Relaxed structures from a DFT study of an adlayer of dmbd on Al-terminated RuAl(100)

They can include metastable forms and reference structures, such as a clean host or a free molecule. Learned potentials proposed many of the starting structures, and made any amorphous part.

A slab (Al72C6H10Ru54), relaxed in rev-vdW-DF2 with the first 72 atoms held:
142
Lattice="12.6974 0 0 0 12.6974 0 0 0 27.5" pbc="T T F"
Al 0 0 6
Al 4.233 0 6
Al 8.465 0 6
Al 2.116 2.116 6
Al 6.349 2.116 6
Al 10.581 2.116 6
Al 0 4.233 6
Al 4.233 4.233 6
Al 8.465 4.233 6
Al 2.116 6.349 6
Al 6.349 6.349 6
Al 10.581 6.349 6
Al 0 8.465 6
Al 4.233 8.465 6
Al 8.465 8.465 6
Al 2.116 10.581 6
Al 6.349 10.581 6
Al 10.581 10.581 6
Ru 2.116 0 7.496
Ru 6.349 0 7.496
Ru 10.581 0 7.496
Ru 0 2.116 7.496
Ru 4.233 2.116 7.496
Ru 8.465 2.116 7.496
Ru 2.116 4.233 7.496
Ru 6.349 4.233 7.496
Ru 10.581 4.233 7.496
Ru 0 6.349 7.496
Ru 4.233 6.349 7.496
Ru 8.465 6.349 7.496
Ru 2.116 8.465 7.496
Ru 6.349 8.465 7.496
Ru 10.581 8.465 7.496
Ru 0 10.581 7.496
Ru 4.233 10.581 7.496
Ru 8.465 10.581 7.496
Al 0 0 8.993
Al 4.233 0 8.993
Al 8.465 0 8.993
Al 2.116 2.116 8.993
Al 6.349 2.116 8.993
Al 10.581 2.116 8.993
Al 0 4.233 8.993
Al 4.233 4.233 8.993
Al 8.465 4.233 8.993
Al 2.116 6.349 8.993
Al 6.349 6.349 8.993
Al 10.581 6.349 8.993
Al 0 8.465 8.993
Al 4.233 8.465 8.993
Al 8.465 8.465 8.993
Al 2.116 10.581 8.993
Al 6.349 10.581 8.993
Al 10.581 10.581 8.993
Ru 2.116 0 10.489
Ru 6.349 0 10.489
Ru 10.581 0 10.489
Ru 0 2.116 10.489
Ru 4.233 2.116 10.489
Ru 8.465 2.116 10.489
Ru 2.116 4.233 10.489
Ru 6.349 4.233 10.489
Ru 10.581 4.233 10.489
Ru 0 6.349 10.489
Ru 4.233 6.349 10.489
Ru 8.465 6.349 10.489
Ru 2.116 8.465 10.489
Ru 6.349 8.465 10.489
Ru 10.581 8.465 10.489
Ru 0 10.581 10.489
Ru 4.233 10.581 10.489
Ru 8.465 10.581 10.489
Al 2.115 2.116 11.949
Al 8.471 8.465 11.948
Al 8.459 0 11.959
Al 12.695 -0.001 11.953
Al 6.349 2.116 11.971
Al 10.582 2.116 11.953
Al 4.24 4.235 11.959
Al 8.459 4.232 11.959
Al 12.695 4.233 11.953
Al 6.349 6.339 11.974
Al 10.576 6.346 11.957
Al 2.119 6.351 11.957
Al 0.009 8.465 11.957
Al 4.224 8.465 11.963
Al 2.119 10.579 11.957
Al 6.349 10.59 11.974
Al 10.576 10.584 11.957
Al 4.24 12.694 11.959
Ru 2.113 0.003 13.518
Ru 10.581 0.002 13.526
Ru -0.001 2.116 13.534
Ru 4.23 2.116 13.522
Ru 8.466 2.116 13.523
Ru 2.113 4.229 13.517
Ru 10.581 4.23 13.526
Ru 8.439 6.344 13.533
Ru 12.696 6.346 13.539
Ru 4.256 6.363 13.524
Ru 2.131 8.465 13.539
Ru 6.341 8.464 13.47
Ru 10.591 8.465 13.514
Ru 4.256 10.566 13.524
Ru 8.438 10.585 13.534
Ru 12.696 10.583 13.539
Ru 6.35 4.264 13.567
Ru 6.35 12.664 13.568
Al 8.448 8.464 14.721
Al 0.001 0 14.778
Al 2.12 2.116 14.775
Al 6.346 2.116 14.764
Al 10.577 2.116 14.778
Al 0.001 4.232 14.778
Al 4.23 4.25 14.763
Al 8.465 4.236 14.784
Al 2.142 6.347 14.754
Al 10.557 6.352 14.764
Al 0.012 8.465 14.775
Al 2.142 10.583 14.754
Al 10.557 10.578 14.764
Al 4.23 12.679 14.763
Al 8.465 12.693 14.784
Al 4.271 8.464 14.878
Al 6.333 6.425 15.024
Al 6.332 10.502 15.026
C 6.169 6.922 17.033
C 6.162 10 17.033
H 7.109 7.437 17.292
C 4.97 7.761 17.289
C 4.966 9.155 17.288
H 7.104 9.489 17.295
H 3.762 5.971 17.368
H 3.748 10.937 17.367
H 6.115 5.991 17.622
H 2.804 7.455 17.592
H 2.798 9.448 17.591
H 6.102 10.929 17.624
C 3.776 6.985 17.8
C 3.768 9.924 17.799
H 3.855 6.865 18.896
H 3.847 10.043 18.896

A slab (Al72C6H10Ru54), relaxed in rev-vdW-DF2 with the first 72 atoms held:
142
Lattice="12.6974 0 0 0 12.6974 0 0 0 27.5" pbc="T T F"
Al 0 0 6
Al 4.233 0 6
Al 8.465 0 6
Al 2.116 2.116 6
Al 6.349 2.116 6
Al 10.581 2.116 6
Al 0 4.233 6
Al 4.233 4.233 6
Al 8.465 4.233 6
Al 2.116 6.349 6
Al 6.349 6.349 6
Al 10.581 6.349 6
Al 0 8.465 6
Al 4.233 8.465 6
Al 8.465 8.465 6
Al 2.116 10.581 6
Al 6.349 10.581 6
Al 10.581 10.581 6
Ru 2.116 0 7.496
Ru 6.349 0 7.496
Ru 10.581 0 7.496
Ru 0 2.116 7.496
Ru 4.233 2.116 7.496
Ru 8.465 2.116 7.496
Ru 2.116 4.233 7.496
Ru 6.349 4.233 7.496
Ru 10.581 4.233 7.496
Ru 0 6.349 7.496
Ru 4.233 6.349 7.496
Ru 8.465 6.349 7.496
Ru 2.116 8.465 7.496
Ru 6.349 8.465 7.496
Ru 10.581 8.465 7.496
Ru 0 10.581 7.496
Ru 4.233 10.581 7.496
Ru 8.465 10.581 7.496
Al 0 0 8.993
Al 4.233 0 8.993
Al 8.465 0 8.993
Al 2.116 2.116 8.993
Al 6.349 2.116 8.993
Al 10.581 2.116 8.993
Al 0 4.233 8.993
Al 4.233 4.233 8.993
Al 8.465 4.233 8.993
Al 2.116 6.349 8.993
Al 6.349 6.349 8.993
Al 10.581 6.349 8.993
Al 0 8.465 8.993
Al 4.233 8.465 8.993
Al 8.465 8.465 8.993
Al 2.116 10.581 8.993
Al 6.349 10.581 8.993
Al 10.581 10.581 8.993
Ru 2.116 0 10.489
Ru 6.349 0 10.489
Ru 10.581 0 10.489
Ru 0 2.116 10.489
Ru 4.233 2.116 10.489
Ru 8.465 2.116 10.489
Ru 2.116 4.233 10.489
Ru 6.349 4.233 10.489
Ru 10.581 4.233 10.489
Ru 0 6.349 10.489
Ru 4.233 6.349 10.489
Ru 8.465 6.349 10.489
Ru 2.116 8.465 10.489
Ru 6.349 8.465 10.489
Ru 10.581 8.465 10.489
Ru 0 10.581 10.489
Ru 4.233 10.581 10.489
Ru 8.465 10.581 10.489
Al 12.694 -0.001 11.952
Al 2.117 2.119 11.952
Al 6.346 2.11 11.959
Al 10.583 2.118 11.953
Al 4.234 4.235 11.96
Al 8.465 4.231 11.952
Al 12.696 4.231 11.953
Al 10.582 6.349 11.952
Al 2.118 6.351 11.955
Al 6.346 6.359 11.963
Al 0.006 8.468 11.959
Al 4.233 8.455 11.971
Al 8.454 8.468 11.963
Al 2.118 10.58 11.957
Al 6.358 10.581 11.972
Al 10.578 10.58 11.961
Al 4.234 12.695 11.957
Al 8.462 12.695 11.956
Ru 2.111 0.004 13.515
Ru 10.583 0.002 13.524
Ru -0.001 2.117 13.533
Ru 4.23 2.114 13.54
Ru 8.467 2.117 13.523
Ru 2.114 4.231 13.524
Ru 6.35 4.23 13.53
Ru 10.581 4.233 13.535
Ru -0.001 6.346 13.523
Ru 8.466 6.347 13.517
Ru 4.233 6.368 13.531
Ru 2.141 8.47 13.532
Ru 10.583 8.463 13.531
Ru 4.263 10.549 13.498
Ru 0.003 10.583 13.541
Ru 8.444 10.58 13.535
Ru 6.343 12.673 13.532
Ru 6.312 8.502 13.554
Al 2.118 2.113 14.779
Al 6.349 2.093 14.766
Al 10.579 2.114 14.776
Al 0.002 4.234 14.776
Al 8.462 4.234 14.775
Al 4.233 4.253 14.771
Al 2.122 6.355 14.764
Al 6.346 6.373 14.76
Al 10.58 6.352 14.775
Al 0.023 8.464 14.765
Al 8.44 8.467 14.762
Al 2.166 10.589 14.76
Al 10.56 10.581 14.771
Al 4.224 12.648 14.758
Al 0.002 12.696 14.779
Al 8.458 12.692 14.765
Al 4.222 8.47 15.049
Al 6.338 10.592 15.053
C 4.196 8.555 17.098
C 6.231 10.631 17.101
H 5.118 0.359 17.396
H 5.189 8.206 17.434
H 1.75 9.601 17.404
H 6.602 9.649 17.446
H 3.445 7.831 17.458
H 6.935 11.401 17.46
C 3.884 9.933 17.555
C 4.844 10.914 17.555
C 2.473 10.14 18.047
C 4.604 12.32 18.044
H 2.161 11.192 18.099
H 3.545 12.605 18.104
H 5.043 12.461 19.049
H 2.346 9.705 19.056

A slab (Al72C6H10Ru54), relaxed in rev-vdW-DF2 with the first 72 atoms held:
142
Lattice="12.6974 0 0 0 12.6974 0 0 0 27.5" pbc="T T F"
Al 0 0 6
Al 4.233 0 6
Al 8.465 0 6
Al 2.116 2.116 6
Al 6.349 2.116 6
Al 10.581 2.116 6
Al 0 4.233 6
Al 4.233 4.233 6
Al 8.465 4.233 6
Al 2.116 6.349 6
Al 6.349 6.349 6
Al 10.581 6.349 6
Al 0 8.465 6
Al 4.233 8.465 6
Al 8.465 8.465 6
Al 2.116 10.581 6
Al 6.349 10.581 6
Al 10.581 10.581 6
Ru 2.116 0 7.496
Ru 6.349 0 7.496
Ru 10.581 0 7.496
Ru 0 2.116 7.496
Ru 4.233 2.116 7.496
Ru 8.465 2.116 7.496
Ru 2.116 4.233 7.496
Ru 6.349 4.233 7.496
Ru 10.581 4.233 7.496
Ru 0 6.349 7.496
Ru 4.233 6.349 7.496
Ru 8.465 6.349 7.496
Ru 2.116 8.465 7.496
Ru 6.349 8.465 7.496
Ru 10.581 8.465 7.496
Ru 0 10.581 7.496
Ru 4.233 10.581 7.496
Ru 8.465 10.581 7.496
Al 0 0 8.993
Al 4.233 0 8.993
Al 8.465 0 8.993
Al 2.116 2.116 8.993
Al 6.349 2.116 8.993
Al 10.581 2.116 8.993
Al 0 4.233 8.993
Al 4.233 4.233 8.993
Al 8.465 4.233 8.993
Al 2.116 6.349 8.993
Al 6.349 6.349 8.993
Al 10.581 6.349 8.993
Al 0 8.465 8.993
Al 4.233 8.465 8.993
Al 8.465 8.465 8.993
Al 2.116 10.581 8.993
Al 6.349 10.581 8.993
Al 10.581 10.581 8.993
Ru 2.116 0 10.489
Ru 6.349 0 10.489
Ru 10.581 0 10.489
Ru 0 2.116 10.489
Ru 4.233 2.116 10.489
Ru 8.465 2.116 10.489
Ru 2.116 4.233 10.489
Ru 6.349 4.233 10.489
Ru 10.581 4.233 10.489
Ru 0 6.349 10.489
Ru 4.233 6.349 10.489
Ru 8.465 6.349 10.489
Ru 2.116 8.465 10.489
Ru 6.349 8.465 10.489
Ru 10.581 8.465 10.489
Ru 0 10.581 10.489
Ru 4.233 10.581 10.489
Ru 8.465 10.581 10.489
Al 12.694 -0.001 11.952
Al 2.117 2.119 11.952
Al 6.346 2.111 11.959
Al 10.583 2.118 11.953
Al 4.234 4.236 11.96
Al 8.465 4.231 11.952
Al 12.696 4.231 11.953
Al 10.582 6.349 11.952
Al 2.119 6.351 11.955
Al 6.346 6.359 11.963
Al 0.006 8.468 11.959
Al 4.233 8.455 11.971
Al 8.454 8.467 11.963
Al 2.118 10.58 11.957
Al 6.359 10.581 11.971
Al 10.578 10.58 11.96
Al 4.234 12.696 11.957
Al 8.463 12.695 11.955
Ru 2.112 0.004 13.514
Ru 10.583 0.002 13.524
Ru 0 2.117 13.533
Ru 4.23 2.114 13.54
Ru 8.467 2.117 13.523
Ru 2.114 4.231 13.524
Ru 6.351 4.23 13.531
Ru 10.581 4.233 13.535
Ru -0.001 6.346 13.523
Ru 8.466 6.347 13.517
Ru 4.234 6.369 13.532
Ru 2.141 8.47 13.532
Ru 10.583 8.463 13.531
Ru 4.264 10.55 13.497
Ru 0.003 10.583 13.54
Ru 8.445 10.58 13.532
Ru 6.343 12.673 13.532
Ru 6.312 8.501 13.553
Al 2.118 2.113 14.779
Al 6.349 2.093 14.766
Al 10.579 2.114 14.776
Al 0.002 4.234 14.776
Al 8.462 4.234 14.775
Al 4.233 4.254 14.771
Al 2.122 6.355 14.764
Al 6.346 6.373 14.761
Al 10.58 6.352 14.775
Al 0.024 8.464 14.766
Al 8.44 8.467 14.76
Al 2.166 10.589 14.759
Al 10.56 10.581 14.771
Al 4.224 12.648 14.76
Al 0.003 12.695 14.779
Al 8.458 12.692 14.764
Al 4.223 8.473 15.049
Al 6.341 10.591 15.049
C 4.192 8.567 17.098
C 6.249 10.621 17.098
H 5.162 0.363 17.407
H 5.179 8.204 17.436
H 6.61 9.634 17.436
H 1.755 9.658 17.405
H 3.431 7.853 17.457
H 6.964 11.381 17.457
C 3.897 9.949 17.559
C 4.867 10.919 17.559
C 2.49 10.171 18.056
H 2.196 11.227 18.13
C 4.648 12.326 18.057
H 3.593 12.621 18.131
H 2.358 9.718 19.056
H 5.101 12.456 19.058

A slab (Al72C6H10Ru54), relaxed in rev-vdW-DF2 with the first 72 atoms held:
142
Lattice="12.6974 0 0 0 12.6974 0 0 0 27.5" pbc="T T F"
Al 0 0 6
Al 4.233 0 6
Al 8.465 0 6
Al 2.116 2.116 6
Al 6.349 2.116 6
Al 10.581 2.116 6
Al 0 4.233 6
Al 4.233 4.233 6
Al 8.465 4.233 6
Al 2.116 6.349 6
Al 6.349 6.349 6
Al 10.581 6.349 6
Al 0 8.465 6
Al 4.233 8.465 6
Al 8.465 8.465 6
Al 2.116 10.581 6
Al 6.349 10.581 6
Al 10.581 10.581 6
Ru 2.116 0 7.496
Ru 6.349 0 7.496
Ru 10.581 0 7.496
Ru 0 2.116 7.496
Ru 4.233 2.116 7.496
Ru 8.465 2.116 7.496
Ru 2.116 4.233 7.496
Ru 6.349 4.233 7.496
Ru 10.581 4.233 7.496
Ru 0 6.349 7.496
Ru 4.233 6.349 7.496
Ru 8.465 6.349 7.496
Ru 2.116 8.465 7.496
Ru 6.349 8.465 7.496
Ru 10.581 8.465 7.496
Ru 0 10.581 7.496
Ru 4.233 10.581 7.496
Ru 8.465 10.581 7.496
Al 0 0 8.993
Al 4.233 0 8.993
Al 8.465 0 8.993
Al 2.116 2.116 8.993
Al 6.349 2.116 8.993
Al 10.581 2.116 8.993
Al 0 4.233 8.993
Al 4.233 4.233 8.993
Al 8.465 4.233 8.993
Al 2.116 6.349 8.993
Al 6.349 6.349 8.993
Al 10.581 6.349 8.993
Al 0 8.465 8.993
Al 4.233 8.465 8.993
Al 8.465 8.465 8.993
Al 2.116 10.581 8.993
Al 6.349 10.581 8.993
Al 10.581 10.581 8.993
Ru 2.116 0 10.489
Ru 6.349 0 10.489
Ru 10.581 0 10.489
Ru 0 2.116 10.489
Ru 4.233 2.116 10.489
Ru 8.465 2.116 10.489
Ru 2.116 4.233 10.489
Ru 6.349 4.233 10.489
Ru 10.581 4.233 10.489
Ru 0 6.349 10.489
Ru 4.233 6.349 10.489
Ru 8.465 6.349 10.489
Ru 2.116 8.465 10.489
Ru 6.349 8.465 10.489
Ru 10.581 8.465 10.489
Ru 0 10.581 10.489
Ru 4.233 10.581 10.489
Ru 8.465 10.581 10.489
Al 0.003 0.006 11.959
Al 2.115 2.118 11.958
Al 6.351 2.117 11.952
Al 10.584 2.119 11.955
Al 4.23 4.234 11.957
Al 8.468 4.234 11.96
Al 12.688 4.233 11.971
Al 6.343 6.346 11.959
Al 10.591 6.346 11.962
Al 2.116 6.358 11.972
Al 0.003 8.455 11.963
Al 4.23 8.463 11.955
Al 8.464 8.465 11.952
Al 2.115 10.578 11.961
Al 6.35 10.583 11.953
Al 10.581 10.582 11.952
Al 4.231 12.694 11.952
Al 8.463 12.696 11.953
Ru 2.118 0.003 13.541
Ru 6.349 0 13.533
Ru 10.579 -0.001 13.523
Ru 0.005 2.141 13.532
Ru 4.237 2.112 13.515
Ru 8.463 2.114 13.524
Ru 6.346 4.231 13.54
Ru 10.601 4.234 13.531
Ru 2.084 4.264 13.499
Ru 4.208 6.343 13.532
Ru 8.463 6.351 13.53
Ru 2.115 8.445 13.533
Ru 6.349 8.467 13.523
Ru 10.579 8.467 13.517
Ru 4.234 10.583 13.524
Ru 8.465 10.581 13.535
Ru 12.696 10.583 13.531
Ru 0.036 6.312 13.552
Al -0.001 0.023 14.766
Al 4.231 0.003 14.779
Al 8.467 0.002 14.776
Al 6.346 2.118 14.779
Al 10.588 2.122 14.764
Al 2.124 2.166 14.761
Al 4.183 4.225 14.759
Al 8.486 4.233 14.771
Al 6.325 6.349 14.766
Al 10.605 6.346 14.76
Al 0.002 8.44 14.761
Al 4.227 8.458 14.764
Al 8.466 8.462 14.775
Al 2.116 10.56 14.771
Al 6.346 10.579 14.776
Al 10.584 10.58 14.775
Al 0.006 4.223 15.05
Al 2.126 6.34 15.05
C 0.089 4.2 17.098
C 2.152 6.247 17.099
H 1.16 1.761 17.417
H 4.582 5.151 17.409
H 12.428 5.191 17.431
H 1.165 6.612 17.434
H 12.066 3.445 17.457
H 2.914 6.96 17.458
C 1.467 3.899 17.564
C 2.442 4.865 17.563
H 2.735 2.192 18.134
C 1.681 2.493 18.065
H 4.138 3.582 18.128
C 3.848 4.638 18.06
H 1.232 2.366 19.067
H 3.983 5.087 19.061

A slab (Al72C12H20Ru54), relaxed in rev-vdW-DF2 with the first 72 atoms held:
158
Lattice="12.6974 0 0 0 12.6974 0 0 0 27.5" pbc="T T F"
Al 0 0 6
Al 4.233 0 6
Al 8.465 0 6
Al 2.116 2.116 6
Al 6.349 2.116 6
Al 10.581 2.116 6
Al 0 4.233 6
Al 4.233 4.233 6
Al 8.465 4.233 6
Al 2.116 6.349 6
Al 6.349 6.349 6
Al 10.581 6.349 6
Al 0 8.465 6
Al 4.233 8.465 6
Al 8.465 8.465 6
Al 2.116 10.581 6
Al 6.349 10.581 6
Al 10.581 10.581 6
Ru 2.116 0 7.496
Ru 6.349 0 7.496
Ru 10.581 0 7.496
Ru 0 2.116 7.496
Ru 4.233 2.116 7.496
Ru 8.465 2.116 7.496
Ru 2.116 4.233 7.496
Ru 6.349 4.233 7.496
Ru 10.581 4.233 7.496
Ru 0 6.349 7.496
Ru 4.233 6.349 7.496
Ru 8.465 6.349 7.496
Ru 2.116 8.465 7.496
Ru 6.349 8.465 7.496
Ru 10.581 8.465 7.496
Ru 0 10.581 7.496
Ru 4.233 10.581 7.496
Ru 8.465 10.581 7.496
Al 0 0 8.993
Al 4.233 0 8.993
Al 8.465 0 8.993
Al 2.116 2.116 8.993
Al 6.349 2.116 8.993
Al 10.581 2.116 8.993
Al 0 4.233 8.993
Al 4.233 4.233 8.993
Al 8.465 4.233 8.993
Al 2.116 6.349 8.993
Al 6.349 6.349 8.993
Al 10.581 6.349 8.993
Al 0 8.465 8.993
Al 4.233 8.465 8.993
Al 8.465 8.465 8.993
Al 2.116 10.581 8.993
Al 6.349 10.581 8.993
Al 10.581 10.581 8.993
Ru 2.116 0 10.489
Ru 6.349 0 10.489
Ru 10.581 0 10.489
Ru 0 2.116 10.489
Ru 4.233 2.116 10.489
Ru 8.465 2.116 10.489
Ru 2.116 4.233 10.489
Ru 6.349 4.233 10.489
Ru 10.581 4.233 10.489
Ru 0 6.349 10.489
Ru 4.233 6.349 10.489
Ru 8.465 6.349 10.489
Ru 2.116 8.465 10.489
Ru 6.349 8.465 10.489
Ru 10.581 8.465 10.489
Ru 0 10.581 10.489
Ru 4.233 10.581 10.489
Ru 8.465 10.581 10.489
Al 8.465 0.002 11.969
Al 12.689 0.002 11.97
Al 2.113 2.131 11.965
Al 6.349 2.115 11.961
Al 10.584 2.108 11.958
Al 0.002 4.236 11.962
Al 4.23 4.222 11.951
Al 8.465 4.24 11.955
Al 2.107 6.338 11.975
Al 6.357 6.351 11.97
Al 10.581 6.351 11.969
Al 0 8.464 11.961
Al 4.235 8.48 11.965
Al 8.462 8.457 11.958
Al 2.118 10.571 11.951
Al 6.347 10.584 11.962
Al 10.581 10.589 11.955
Al 4.242 12.687 11.975
Ru 2.114 0.009 13.469
Ru 0.015 2.093 13.52
Ru 4.217 2.083 13.504
Ru 8.467 2.119 13.517
Ru 2.112 4.244 13.537
Ru 10.578 4.235 13.509
Ru 6.356 4.265 13.522
Ru 4.234 6.358 13.469
Ru 2.131 8.431 13.504
Ru 6.334 8.441 13.52
Ru 10.579 8.468 13.517
Ru 4.237 10.593 13.537
Ru 8.468 10.584 13.509
Ru 12.69 10.614 13.522
Ru 6.318 0.001 13.573
Ru 10.616 0 13.571
Ru 0.031 6.35 13.573
Ru 8.431 6.349 13.571
Al 4.233 4.223 14.704
Al 2.116 10.572 14.704
Al 8.465 0.002 14.765
Al 6.327 2.143 14.752
Al 10.599 2.123 14.765
Al 0.004 4.208 14.762
Al 8.461 4.229 14.783
Al 10.581 6.351 14.765
Al 0.022 8.492 14.752
Al 8.447 8.472 14.765
Al 6.345 10.557 14.762
Al 10.585 10.578 14.783
Al 2.123 2.102 14.868
Al 4.226 8.451 14.868
Al 0.086 0.02 15.028
Al 4.153 0.003 15.02
Al 2.196 6.352 15.02
Al 6.263 6.368 15.028
C 0.587 0.2 17.033
C 3.661 0.187 17.026
C 2.687 6.537 17.026
C 5.761 6.548 17.033
C 1.434 1.397 17.282
C 2.828 1.39 17.281
H 4.602 2.625 17.312
H 3.215 5.607 17.294
H 5.25 5.607 17.301
C 3.521 7.739 17.281
C 4.915 7.745 17.282
H 1.748 8.977 17.311
H 1.097 11.957 17.302
H 3.132 11.955 17.293
H 12.351 2.62 17.35
H 6.697 8.965 17.352
H 4.591 0.237 17.618
H 12.355 0.266 17.623
H 1.143 3.569 17.581
H 1.756 6.588 17.617
H 6.691 6.612 17.623
H 5.208 9.916 17.58
H 3.115 3.545 17.651
H 3.237 9.894 17.654
C 0.665 2.6 17.787
C 3.611 2.576 17.794
C 2.739 8.926 17.794
C 5.684 8.947 17.788
H 0.538 2.523 18.883
H 3.791 2.455 18.878
H 2.557 8.804 18.878
H 5.81 8.871 18.884

A slab (Al72C12H20Ru54), relaxed in rev-vdW-DF2 with the first 72 atoms held:
158
Lattice="12.6974 0 0 0 12.6974 0 0 0 27.5" pbc="T T F"
Al 0 0 6
Al 4.233 0 6
Al 8.465 0 6
Al 2.116 2.116 6
Al 6.349 2.116 6
Al 10.581 2.116 6
Al 0 4.233 6
Al 4.233 4.233 6
Al 8.465 4.233 6
Al 2.116 6.349 6
Al 6.349 6.349 6
Al 10.581 6.349 6
Al 0 8.465 6
Al 4.233 8.465 6
Al 8.465 8.465 6
Al 2.116 10.581 6
Al 6.349 10.581 6
Al 10.581 10.581 6
Ru 2.116 0 7.496
Ru 6.349 0 7.496
Ru 10.581 0 7.496
Ru 0 2.116 7.496
Ru 4.233 2.116 7.496
Ru 8.465 2.116 7.496
Ru 2.116 4.233 7.496
Ru 6.349 4.233 7.496
Ru 10.581 4.233 7.496
Ru 0 6.349 7.496
Ru 4.233 6.349 7.496
Ru 8.465 6.349 7.496
Ru 2.116 8.465 7.496
Ru 6.349 8.465 7.496
Ru 10.581 8.465 7.496
Ru 0 10.581 7.496
Ru 4.233 10.581 7.496
Ru 8.465 10.581 7.496
Al 0 0 8.993
Al 4.233 0 8.993
Al 8.465 0 8.993
Al 2.116 2.116 8.993
Al 6.349 2.116 8.993
Al 10.581 2.116 8.993
Al 0 4.233 8.993
Al 4.233 4.233 8.993
Al 8.465 4.233 8.993
Al 2.116 6.349 8.993
Al 6.349 6.349 8.993
Al 10.581 6.349 8.993
Al 0 8.465 8.993
Al 4.233 8.465 8.993
Al 8.465 8.465 8.993
Al 2.116 10.581 8.993
Al 6.349 10.581 8.993
Al 10.581 10.581 8.993
Ru 2.116 0 10.489
Ru 6.349 0 10.489
Ru 10.581 0 10.489
Ru 0 2.116 10.489
Ru 4.233 2.116 10.489
Ru 8.465 2.116 10.489
Ru 2.116 4.233 10.489
Ru 6.349 4.233 10.489
Ru 10.581 4.233 10.489
Ru 0 6.349 10.489
Ru 4.233 6.349 10.489
Ru 8.465 6.349 10.489
Ru 2.116 8.465 10.489
Ru 6.349 8.465 10.489
Ru 10.581 8.465 10.489
Ru 0 10.581 10.489
Ru 4.233 10.581 10.489
Ru 8.465 10.581 10.489
Al 6.346 6.351 11.947
Al 0.011 0.002 11.974
Al 8.471 -0.001 11.978
Al 2.099 2.128 11.97
Al 6.346 2.11 11.951
Al 10.584 2.115 11.979
Al 4.226 4.231 11.953
Al 8.476 4.235 11.952
Al 12.693 4.225 11.967
Al 2.115 6.34 11.957
Al 10.583 6.349 11.972
Al 4.232 8.469 11.954
Al 8.474 8.465 11.956
Al 12.688 8.476 11.966
Al 2.103 10.572 11.953
Al 6.35 10.585 11.954
Al 10.581 10.581 11.975
Al 4.251 12.695 11.967
Ru 2.14 0.009 13.458
Ru 10.629 0 13.515
Ru 4.217 2.097 13.513
Ru 8.48 2.106 13.494
Ru 2.114 4.217 13.536
Ru 6.349 4.241 13.499
Ru 12.695 6.35 13.532
Ru 4.23 6.35 13.541
Ru 8.463 6.35 13.523
Ru 2.114 8.455 13.511
Ru 6.348 8.46 13.51
Ru 4.232 10.601 13.53
Ru 8.485 10.593 13.503
Ru 6.336 12.695 13.539
Ru 12.667 2.083 13.551
Ru 10.58 4.195 13.56
Ru 10.582 8.503 13.564
Ru 12.65 10.623 13.562
Al 6.354 2.115 14.723
Al 2.095 10.6 14.714
Al 6.368 10.584 14.745
Al 8.487 0.004 14.845
Al 4.236 4.204 14.751
Al 8.459 4.209 14.758
Al 12.695 4.199 14.77
Al 2.11 6.336 14.779
Al 6.352 6.348 14.775
Al 10.578 6.348 14.765
Al 0.002 8.497 14.777
Al 4.23 8.49 14.765
Al 8.461 8.488 14.763
Al 2.106 2.076 14.868
Al 0.109 0.025 15.03
Al 4.205 0.014 14.997
Al 10.537 2.027 15.039
Al 10.539 10.67 15.05
C 0.791 0.191 16.997
C 3.832 0.17 17.036
C 10.168 1.554 17.037
C 10.234 11.154 17.054
C 8.977 0.678 17.221
C 1.634 1.406 17.235
H 1.36 11.959 17.174
C 9.015 11.98 17.247
C 3.024 1.372 17.3
H 7.721 2.436 17.278
H 12.591 2.695 17.265
H 7.848 10.163 17.341
H 3.321 11.93 17.303
H 6.792 0.921 17.413
H 11.076 1.067 17.411
H 4.835 2.55 17.372
H 6.839 11.631 17.413
H 11.148 11.672 17.372
H 3.362 3.538 17.532
H 4.789 0.216 17.579
H 10.028 2.494 17.597
H 10.149 10.214 17.623
H 12.663 0.192 17.727
C 7.737 1.412 17.685
H 1.394 3.555 17.679
C 7.806 11.199 17.713
C 0.865 2.597 17.773
C 3.814 2.566 17.782
H 7.752 1.507 18.787
H 0.646 2.44 18.846
H 7.805 11.143 18.817
H 3.907 2.525 18.883
